Relaxed structures from a DFT study of gaseous TiF4(AsH3); name: (arsine)tetrafluorotitanium

They can include metastable forms and fragments. An ion may have rearranged or come apart. Learned potentials proposed many of the starting structures.

The neutral form of TiF4(AsH3) (1 As, 4 F, 3 H and 1 Ti atoms, singlet), relaxed in ωB97X-D3(BJ):
9
pbc="F F F"
Ti -0.031 -0.79 -1.225
F -0.793 -1.908 -0.095
F -0.983 0.608 -1.718
F -0.068 -1.739 -2.696
F 1.703 -0.542 -1.036
As 0.029 0.785 1.213
H 0.733 0.257 2.433
H 0.661 2.151 1.221
H -1.251 1.177 1.902

The cation of TiF4(AsH3) (1 As, 4 F, 3 H and 1 Ti atoms, charge +1, doublet), relaxed in ωB97X-D3(BJ):
9
pbc="F F F"
Ti 0.253 -0.52 -1.986
F 0.033 -0.159 -0.217
F -0.552 0.732 -2.857
F -0.451 -2.059 -2.315
F 1.946 -0.517 -2.315
As -0.194 0.766 2.108
H 0.677 -0.389 2.463
H -0.104 1.82 3.171
H -1.608 0.327 1.948

The anion of TiF4(AsH3) (1 As, 4 F, 3 H and 1 Ti atoms, charge -1, doublet), relaxed in ωB97X-D3(BJ):
9
pbc="F F F"
Ti 0.365 -0.747 -1.403
F 1.645 -0.558 -0.049
F -0.004 1.027 -1.842
F -0.871 -1.897 -0.616
F 0.719 -1.546 -3.045
As 0.056 0.89 2.071
H -0.681 -0.33 1.57
H -1.227 1.556 2.571
H -0.002 1.603 0.742

The neutral form of TiF3(AsH3) (1 As, 3 F, 3 H and 1 Ti atoms, doublet), relaxed in ωB97X-D3(BJ):
8
pbc="F F F"
Ti -0.204 -1.159 0.95
F 0.474 -2.468 -0.083
F -1.918 -0.767 1.366
F 0.937 -0.528 2.242
As 0.104 0.811 -0.785
H -0.59 0.81 -2.116
H 1.493 1.122 -1.254
H -0.296 2.178 -0.32

The cation of TiF3(AsH3) (1 As, 3 F, 3 H and 1 Ti atoms, charge +1, singlet), relaxed in ωB97X-D3(BJ):
8
pbc="F F F"
Ti 0.2 -0.727 1.187
F 0.887 -2.167 0.56
F -1.402 -0.86 1.781
F 1.254 0.292 2.077
As -0.17 0.632 -1.013
H -1.181 0.028 -1.929
H 1.055 0.771 -1.853
H -0.643 2.032 -0.81

The anion of TiF3(AsH3) (1 As, 3 F, 3 H and 1 Ti atoms, charge -1, singlet), relaxed in ωB97X-D3(BJ):
8
pbc="F F F"
Ti -0.171 -1.258 1.228
F 0.392 -2.551 0.03
F -1.946 -0.82 1.513
F 1.13 -0.28 2.114
As -0.253 0.734 -1.281
H -0.034 1.883 -2.322
H 1.241 0.551 -1.129
H -0.359 1.74 -0.155
